Relaxed point defects in TeSe4Zn5 (I-4)

Each is one defect in a periodic cell, named by the atoms that it adds and removes. Nearby atoms may have rearranged, and its site needn't be the most stable one. Unless it was free, the lattice is the bulk crystal's, which may come from another functional.

One Se vacancy (Se19Te5Zn25, charge +2), loosely relaxed in r2SCAN+rVV10:
49
Lattice="0 9.0555 -5.7277 9.0555 0 -5.7277 -4.5277 -4.5277 -8.5916" pbc="T T T"
Se 1.757 3.629 -17.195
Zn 3.557 2.693 -15.85
Zn -0.008 4.467 -15.738
Se 2.731 0.909 -14.373
Te 4.515 -4.495 -14.274
Se -0.907 2.721 -14.314
Te 4.545 4.532 -14.345
Zn 0.943 1.881 -12.98
Zn 2.574 -3.56 -12.79
Zn -2.632 3.557 -12.839
Zn 6.397 3.618 -12.814
Zn 2.691 5.44 -12.797
Zn 4.095 0.225 -12.565
Se -3.684 1.78 -11.486
Se 1.761 3.624 -11.458
Se 7.276 5.433 -11.46
Se 3.633 7.264 -11.478
Se 3.618 -1.801 -11.423
Te 0.008 -0.038 -11.443
Se 5.435 1.824 -11.446
Se -1.805 5.368 -11.413
Zn -1.697 1.403 -10.265
Zn 5.498 -2.608 -10.075
Zn 3.569 2.705 -10.092
Zn 5.476 6.412 -10.126
Zn 0.036 4.549 -9.98
Zn 1.893 -0.94 -9.871
Zn 7.123 0.936 -9.922
Se 0.939 -2.799 -8.615
Se 6.316 -0.893 -8.57
Se 2.784 0.914 -8.612
Se 8.127 2.771 -8.616
Te 4.54 4.555 -8.582
Se 0.905 6.35 -8.588
Se -0.869 2.783 -8.54
Zn 1.007 1.865 -7.282
Zn 4.526 -0.006 -7.158
Zn -0.946 7.164 -7.229
Zn 6.379 3.544 -7.063
Zn 2.633 5.481 -7.096
Zn -0.51 -2.134 -6.891
Se 1.765 3.63 -5.766
Te -0.014 0.042 -5.732
Se 5.403 1.782 -5.722
Zn 3.537 2.668 -4.435
Zn 0.007 4.505 -4.354
Zn 1.922 -0.962 -4.236
Se 2.806 0.895 -2.906
Zn 0.755 1.452 -1.89

One Se vacancy (Se19Te5Zn25, charge -2), relaxed in r2SCAN+rVV10:
49
Lattice="0 9.0555 -5.7277 9.0555 0 -5.7277 -4.5277 -4.5277 -8.5916" pbc="T T T"
Se 1.791 3.671 -17.229
Zn 3.528 2.628 -15.836
Zn -0.008 4.518 -15.791
Te 4.58 4.548 -14.361
Se 2.662 0.944 -14.267
Se -0.959 2.758 -14.296
Zn 4.925 0.268 -13.264
Zn 0.817 1.815 -12.882
Zn 2.655 5.44 -12.861
Zn 2.702 -3.491 -12.812
Zn 6.47 3.604 -12.779
Zn -2.731 3.542 -12.721
Se 3.755 -1.608 -11.634
Se 1.756 3.629 -11.462
Se -1.779 5.451 -11.529
Se 3.627 7.258 -11.501
Se -3.64 1.726 -11.371
Se 5.489 1.867 -11.355
Se 7.311 5.45 -11.427
Te -0.219 0.006 -11.27
Zn 5.471 -2.599 -10.197
Zn 1.922 -0.949 -10.093
Zn 3.572 2.672 -10.101
Zn 5.476 6.43 -10.122
Zn -0.07 4.502 -10.04
Zn 7.316 1.016 -9.895
Zn -2.967 -2.509 -9.588
Zn -2.479 0.654 -9.284
Se 0.977 -2.756 -8.674
Se 6.323 -0.876 -8.61
Se 2.74 0.896 -8.623
Se -0.924 2.713 -8.602
Te 4.556 4.55 -8.565
Se 0.889 6.293 -8.626
Se 8.385 2.696 -8.417
Zn -1.34 -2.022 -7.841
Zn 4.533 0.021 -7.182
Zn 0.904 1.85 -7.241
Zn -0.937 7.186 -7.25
Zn 6.522 3.578 -7.089
Zn 2.624 5.482 -7.063
Te -0.152 -0.139 -5.929
Se 5.425 1.815 -5.727
Se 1.763 3.606 -5.73
Zn 1.79 -0.969 -4.34
Zn 3.575 2.648 -4.324
Zn 0.002 4.487 -4.216
Se 2.712 0.818 -2.933
Te 0.014 0.018 -0.02

One Te vacancy (Se20Te4Zn25, charge +2), relaxed in r2SCAN+rVV10:
49
Lattice="0 9.0555 -5.7277 9.0555 0 -5.7277 -4.5277 -4.5277 -8.5916" pbc="T T T"
Se 1.786 3.596 -17.18
Zn 3.596 2.677 -15.798
Zn 5.459 6.393 -15.812
Zn 0.028 4.547 -15.719
Se 2.738 0.927 -14.33
Se -0.927 2.749 -14.347
Te 4.537 4.54 -14.283
Zn 0.947 1.892 -12.979
Zn 4.501 0.041 -12.91
Zn 6.416 3.556 -12.778
Zn 2.633 5.47 -12.779
Zn 2.305 -3.408 -12.516
Zn -2.282 3.391 -12.501
Se 3.66 -1.771 -11.466
Te -0.006 -0.002 -11.469
Se -3.66 1.765 -11.454
Se 1.767 3.622 -11.453
Se -1.787 5.461 -11.463
Se 5.425 1.771 -11.45
Se 7.269 5.44 -11.417
Se 3.608 7.271 -11.444
Zn -3.382 -2.29 -10.409
Zn 3.57 2.634 -10.12
Zn 5.425 6.406 -10.108
Zn 7.184 0.933 -9.982
Zn 0.02 4.53 -10.023
Zn 1.892 -0.921 -9.94
Zn -1.879 0.957 -9.92
Se 0.934 -2.739 -8.6
Se -2.758 -0.912 -8.569
Se 6.294 -0.873 -8.583
Se 2.761 0.903 -8.597
Se 8.13 2.731 -8.591
Se -0.902 2.76 -8.591
Te 4.52 4.52 -8.592
Se 0.927 6.326 -8.576
Zn -1.144 6.805 -7.525
Zn -0.914 -1.901 -7.282
Zn 0.953 1.875 -7.276
Zn 4.487 -0.03 -7.142
Zn 6.411 3.624 -7.067
Zn 2.638 5.427 -7.053
Te -0.014 -0.003 -5.768
Se 5.473 1.766 -5.763
Se 1.785 3.591 -5.726
Zn 3.603 2.62 -4.409
Zn 1.845 -0.938 -4.255
Zn 0.022 4.496 -4.325
Se 2.767 0.86 -2.874

One Te vacancy (Se20Te4Zn25, charge -2), relaxed in r2SCAN+rVV10:
49
Lattice="0 9.0555 -5.7277 9.0555 0 -5.7277 -4.5277 -4.5277 -8.5916" pbc="T T T"
Se 1.889 3.62 -17.251
Zn 3.639 2.572 -15.879
Zn 0.096 4.524 -15.843
Se 2.735 0.925 -14.283
Se -0.936 2.858 -14.338
Te 4.522 4.525 -14.32
Zn -2.878 4.44 -13.629
Zn 0.891 1.949 -12.973
Zn 4.501 -0.043 -12.795
Zn 6.399 3.558 -12.781
Zn 2.632 5.495 -12.797
Zn 7.994 7.447 -12.559
Se 3.584 -1.938 -11.605
Se -3.617 1.912 -11.626
Te -0.019 0.022 -11.476
Se -1.829 5.462 -11.51
Se 5.43 1.775 -11.386
Se 1.728 3.687 -11.394
Se 7.311 5.294 -11.356
Se 3.64 7.254 -11.402
Zn 5.41 -2.607 -10.18
Zn 1.951 -1.006 -10.059
Zn 3.551 2.651 -10.08
Zn -1.984 1.045 -10.045
Zn -0.082 4.668 -9.962
Zn 5.512 6.334 -10.034
Zn 7.179 0.944 -9.834
Zn -3.463 -2.986 -9.619
Se 0.901 -2.713 -8.603
Se 6.268 -0.951 -8.591
Se -2.753 -0.784 -8.582
Se 2.712 0.863 -8.622
Se -0.904 2.774 -8.605
Te 4.498 4.496 -8.487
Se 8.288 2.572 -8.355
Se 0.771 6.455 -8.405
Zn 0.945 1.896 -7.251
Zn -0.966 -1.81 -7.231
Zn 4.512 0.003 -7.18
Zn 6.459 3.516 -7.005
Zn 2.589 5.538 -7.002
Te 0.02 0.038 -5.688
Se 5.52 1.673 -5.706
Se 1.793 3.603 -5.693
Zn 7.456 0.015 -5.114
Zn 3.647 2.59 -4.404
Zn 1.896 -0.946 -4.133
Zn 0.038 4.424 -4.104
Se 2.769 0.924 -2.843

One Zn vacancy (Se20Te5Zn24, charge -2), loosely relaxed in r2SCAN+rVV10:
49
Lattice="0 9.0555 -5.7277 9.0555 0 -5.7277 -4.5277 -4.5277 -8.5916" pbc="T T T"
Se 1.778 3.623 -17.182
Zn 3.623 2.741 -15.783
Zn 0.004 4.528 -15.758
Zn 5.421 6.316 -15.765
Se 2.777 0.899 -14.328
Se -0.901 2.745 -14.318
Te 4.696 4.439 -14.196
Zn 0.982 1.887 -12.984
Zn 2.733 5.418 -12.883
Zn 2.64 -3.575 -12.793
Zn 4.573 0.049 -12.808
Zn -2.647 3.584 -12.778
Te -0.004 0.01 -11.46
Se 5.463 1.865 -11.529
Se 1.797 3.626 -11.464
Se 7.227 5.344 -11.537
Se -1.772 5.435 -11.452
Se 3.638 -1.794 -11.448
Se -3.626 1.783 -11.449
Se 3.633 7.254 -11.449
Zn 3.637 2.566 -10.165
Zn 5.569 6.381 -10.162
Zn -3.586 -2.613 -10.12
Zn 7.069 0.971 -9.996
Zn 0.002 4.444 -10.002
Zn 1.892 -0.962 -9.941
Zn -1.843 1.053 -9.891
Se 0.904 -2.756 -8.582
Se -2.745 -0.875 -8.607
Se 6.306 -0.905 -8.598
Se 2.741 0.892 -8.59
Se 8.151 2.752 -8.616
Te 4.517 4.525 -8.613
Se 0.889 6.311 -8.596
Se -0.965 2.82 -8.532
Zn 0.882 1.914 -7.323
Zn -0.965 -1.881 -7.242
Zn 4.528 -0.028 -7.164
Zn -0.989 7.105 -7.193
Zn 6.418 3.603 -7.094
Zn 2.63 5.471 -7.092
Te -0.005 0.018 -5.733
Se 5.431 1.788 -5.737
Se 1.758 3.632 -5.733
Zn 3.565 2.66 -4.403
Zn -0.078 4.601 -4.349
Zn 1.875 -0.967 -4.225
Se 2.747 0.905 -2.88
Te 0.003 0.007 -0.014

One interstitial Se atom (Se21Te5Zn25, charge -2), loosely relaxed in r2SCAN+rVV10:
51
Lattice="0 9.0555 -5.7277 9.0555 0 -5.7277 -4.5277 -4.5277 -8.5916" pbc="T T T"
Se 1.703 3.622 -17.214
Zn 3.478 2.565 -15.899
Zn 5.541 6.368 -15.812
Zn 0.019 4.561 -15.722
Se 2.717 0.838 -14.34
Se -0.812 2.733 -14.326
Te 4.091 4.446 -14.32
Zn 1.014 1.944 -12.956
Zn 4.518 0.003 -12.901
Zn -2.638 3.571 -12.935
Zn 6.382 3.686 -12.91
Zn 2.654 -3.596 -12.778
Zn 2.43 5.503 -12.734
Se -1.766 5.462 -11.828
Se 5.384 1.856 -11.558
Se 3.677 -1.801 -11.467
Te 0.053 0.014 -11.506
Se 3.667 7.267 -11.527
Te 8.975 8.97 -11.497
Se -3.563 1.869 -11.411
Se 1.69 3.648 -11.34
Se 7.297 5.396 -11.177
Zn -3.584 -2.755 -10.075
Zn 3.565 2.63 -10.13
Zn 5.42 6.361 -10.071
Zn 1.946 -0.932 -9.986
Zn -1.854 0.88 -9.974
Zn 7.143 1.14 -10.031
Zn -0.09 4.501 -9.906
Se -2.846 -0.9 -8.675
Se 6.244 -0.573 -8.676
Se -1.868 5.403 -8.662
Se 0.861 -2.637 -8.64
Se 2.748 0.904 -8.607
Te 4.573 4.428 -8.561
Se -0.825 2.389 -8.475
Se 8.234 2.746 -8.548
Se 1.238 6.377 -8.539
Zn -1.002 -1.755 -7.38
Zn -0.96 7.116 -7.335
Zn 4.534 0.056 -7.188
Zn 1.006 1.736 -7.128
Zn 6.448 3.483 -7.062
Zn 2.779 5.417 -7.016
Se 5.418 1.767 -5.671
Se 1.762 3.623 -5.691
Te 0.013 -0.085 -5.618
Zn 3.576 2.69 -4.385
Zn 2.05 -0.934 -4.185
Zn 0.059 4.578 -4.153
Se 2.794 0.96 -2.847

One interstitial Te atom (Se20Te6Zn25, charge -2), relaxed in r2SCAN+rVV10:
51
Lattice="0 9.0555 -5.7277 9.0555 0 -5.7277 -4.5277 -4.5277 -8.5916" pbc="T T T"
Se 1.82 3.631 -17.245
Zn 3.544 2.468 -15.899
Zn 0.105 4.558 -15.739
Te 6.093 4.56 -14.865
Se 2.677 0.545 -14.555
Se -0.84 2.819 -14.323
Te 3.309 3.607 -13.611
Zn 1.19 2.198 -13.073
Zn 4.494 0.058 -13.043
Zn 2.699 -3.551 -12.808
Zn -2.557 3.781 -12.828
Zn 6.569 3.445 -12.617
Zn 2.197 5.586 -12.494
Se -1.622 5.769 -11.873
Te 0.164 0.195 -11.563
Se 3.671 -1.714 -11.517
Se -3.521 1.913 -11.497
Se 5.358 1.732 -11.408
Se 7.369 5.429 -11.37
Se 3.657 7.244 -11.443
Se 1.289 3.821 -10.992
Zn 5.705 -2.345 -10.405
Zn -3.533 -2.635 -10.172
Zn 3.377 2.804 -10.214
Zn 7.24 0.954 -10.064
Zn 5.524 6.381 -10.109
Zn 1.979 -0.812 -10.01
Zn -1.729 1.119 -10.002
Zn -0.411 4.588 -9.475
Se -2.789 -0.737 -8.824
Se 8.274 2.714 -8.758
Se 0.966 -2.585 -8.722
Te -4.515 -4.468 -8.627
Se 6.417 -0.799 -8.61
Se 2.913 0.927 -8.61
Te 4.57 4.486 -8.626
Se 0.986 6.366 -8.392
Se -0.671 2.383 -8.209
Zn -0.924 -1.608 -7.627
Zn 6.447 3.268 -7.264
Zn 4.592 -0.082 -7.181
Zn -0.957 7.174 -7.199
Zn 1.271 1.72 -7.034
Zn 2.783 5.49 -7.013
Te 0.126 -0.132 -5.673
Se 5.429 1.684 -5.724
Se 1.922 3.644 -5.671
Zn 3.724 2.73 -4.311
Zn 0.152 4.62 -4.267
Zn 1.978 -0.989 -4.09
Se 2.853 0.948 -2.86

One interstitial Zn atom (Se20Te5Zn26, charge +2), relaxed in r2SCAN+rVV10:
51
Lattice="0 9.0555 -5.7277 9.0555 0 -5.7277 -4.5277 -4.5277 -8.5916" pbc="T T T"
Se 1.77 3.632 -17.177
Zn 3.543 2.632 -15.834
Zn -0.004 4.523 -15.77
Zn 5.325 6.377 -15.843
Te 4.535 -4.48 -14.299
Se 2.741 0.898 -14.328
Se -0.892 2.774 -14.294
Te 4.521 4.504 -14.313
Zn 0.961 1.865 -12.981
Zn 4.515 -0.002 -12.911
Zn -2.714 3.446 -12.856
Zn 2.623 -3.581 -12.776
Zn 6.401 3.575 -12.787
Zn 2.632 5.47 -12.824
Se 3.591 -1.754 -11.475
Te -0.002 0.007 -11.465
Se 5.427 1.767 -11.476
Se 1.798 3.612 -11.483
Se -1.791 5.447 -11.478
Se 3.647 7.249 -11.478
Se -3.641 1.764 -11.42
Se 7.261 5.397 -11.424
Zn -3.576 -2.639 -10.135
Zn 3.593 2.634 -10.141
Zn 0.029 4.381 -10.053
Zn 5.484 6.431 -10.09
Zn -1.878 0.921 -9.95
Zn 1.853 -0.967 -9.946
Zn 7.139 1.046 -9.939
Se 0.906 -2.766 -8.605
Se -2.778 -0.897 -8.613
Se 6.313 -0.905 -8.584
Se 2.766 0.886 -8.631
Se -0.924 2.723 -8.579
Se 8.148 2.756 -8.574
Te 4.517 4.525 -8.616
Se 0.915 6.278 -8.596
Zn -0.957 -1.869 -7.375
Zn 1.061 2.054 -7.393
Zn 4.426 0.071 -7.063
Zn 6.4 3.601 -7.077
Zn -0.933 7.155 -7.084
Zn 2.785 5.426 -6.955
Te 0.038 0.064 -5.784
Se 5.448 1.795 -5.727
Se 1.772 3.629 -5.703
Zn 3.601 2.64 -4.382
Zn -0.905 -1.839 -4.259
Zn -0.01 4.528 -4.268
Zn 1.997 -0.921 -4.216
Se 2.756 0.917 -2.867

Se in place of one Zn atom (Se21Te5Zn24, charge +2), relaxed in r2SCAN+rVV10:
50
Lattice="0 9.0555 -5.7277 9.0555 0 -5.7277 -4.5277 -4.5277 -8.5916" pbc="T T T"
Se 1.799 3.625 -17.126
Zn 3.565 2.509 -15.866
Zn -0.014 4.527 -15.743
Se 2.739 0.87 -14.298
Se -0.891 2.744 -14.324
Te 4.52 4.541 -14.344
Zn 0.934 1.877 -12.987
Zn 4.479 -0.13 -12.926
Zn 2.629 -3.608 -12.795
Zn -2.622 3.561 -12.828
Se 6.451 3.551 -12.784
Zn 2.613 5.527 -12.695
Te 0.019 -0.007 -11.459
Se -3.63 1.774 -11.488
Se 1.78 3.617 -11.469
Se -1.773 5.426 -11.5
Se 3.618 -1.843 -11.403
Se 5.295 1.642 -11.38
Se 7.33 5.616 -11.444
Se 3.65 7.308 -11.435
Zn 5.579 -2.567 -10.161
Zn -3.579 -2.645 -10.137
Zn 0.041 4.64 -10.107
Zn -1.939 0.854 -10.009
Zn 3.493 2.666 -10.039
Zn 5.434 6.447 -10.041
Zn 1.875 -0.961 -9.915
Zn 7.215 0.966 -9.934
Se -0.817 2.708 -8.765
Te -4.52 -4.514 -8.586
Se 0.945 -2.776 -8.582
Se -2.754 -0.925 -8.591
Se 6.298 -0.859 -8.602
Se 2.746 0.881 -8.575
Se 8.145 2.764 -8.598
Te 4.535 4.522 -8.59
Se 0.931 6.326 -8.615
Zn -0.89 7.283 -7.357
Zn -0.931 -1.897 -7.277
Zn 0.98 1.885 -7.222
Zn 4.543 0.03 -7.135
Zn 6.4 3.558 -7.061
Zn 2.654 5.494 -7.077
Te -0.015 0.008 -5.762
Se 5.433 1.785 -5.698
Se 1.781 3.645 -5.748
Zn 3.56 2.636 -4.385
Zn 0.029 4.492 -4.305
Zn 1.881 -0.91 -4.222
Se 2.754 0.907 -2.865

Te in place of one Zn atom (Se20Te6Zn24, charge +2), relaxed in r2SCAN+rVV10:
50
Lattice="0 9.0555 -5.7277 9.0555 0 -5.7277 -4.5277 -4.5277 -8.5916" pbc="T T T"
Se 1.78 3.632 -17.097
Zn 3.563 2.507 -15.865
Zn -0.036 4.541 -15.723
Se 2.735 0.862 -14.31
Se -0.9 2.741 -14.326
Te 4.523 4.546 -14.348
Zn 0.933 1.878 -13
Zn 4.456 -0.182 -12.948
Zn 2.616 -3.641 -12.806
Zn -2.621 3.577 -12.833
Te 6.541 3.507 -12.689
Zn 2.61 5.531 -12.706
Te 0.034 -0.026 -11.493
Se -3.609 1.799 -11.469
Se 1.791 3.616 -11.494
Se -1.762 5.441 -11.512
Se 3.602 -1.88 -11.411
Se 7.354 5.733 -11.36
Se 3.629 7.314 -11.44
Se 5.206 1.529 -11.321
Zn -3.577 -2.629 -10.151
Zn 5.584 -2.566 -10.177
Zn 0.066 4.659 -10.139
Zn -1.903 0.847 -10.038
Zn 3.447 2.646 -10.022
Zn 5.391 6.485 -10.014
Zn 1.875 -0.964 -9.923
Zn 7.175 0.933 -9.904
Se -0.728 2.689 -8.848
Te -4.5 -4.475 -8.586
Se 0.935 -2.764 -8.577
Se -2.748 -0.906 -8.613
Se 6.303 -0.899 -8.572
Se 2.738 0.858 -8.558
Se 8.138 2.764 -8.619
Te 4.525 4.512 -8.603
Se 0.935 6.328 -8.619
Zn -0.936 -1.87 -7.285
Zn -0.849 7.313 -7.339
Zn 0.992 1.877 -7.221
Zn 4.544 0.023 -7.136
Zn 6.399 3.554 -7.076
Zn 2.655 5.49 -7.083
Te -0.041 0.03 -5.75
Se 5.439 1.777 -5.714
Se 1.766 3.652 -5.747
Zn 3.567 2.631 -4.412
Zn 0.041 4.531 -4.28
Zn 1.868 -0.901 -4.224
Se 2.752 0.916 -2.877
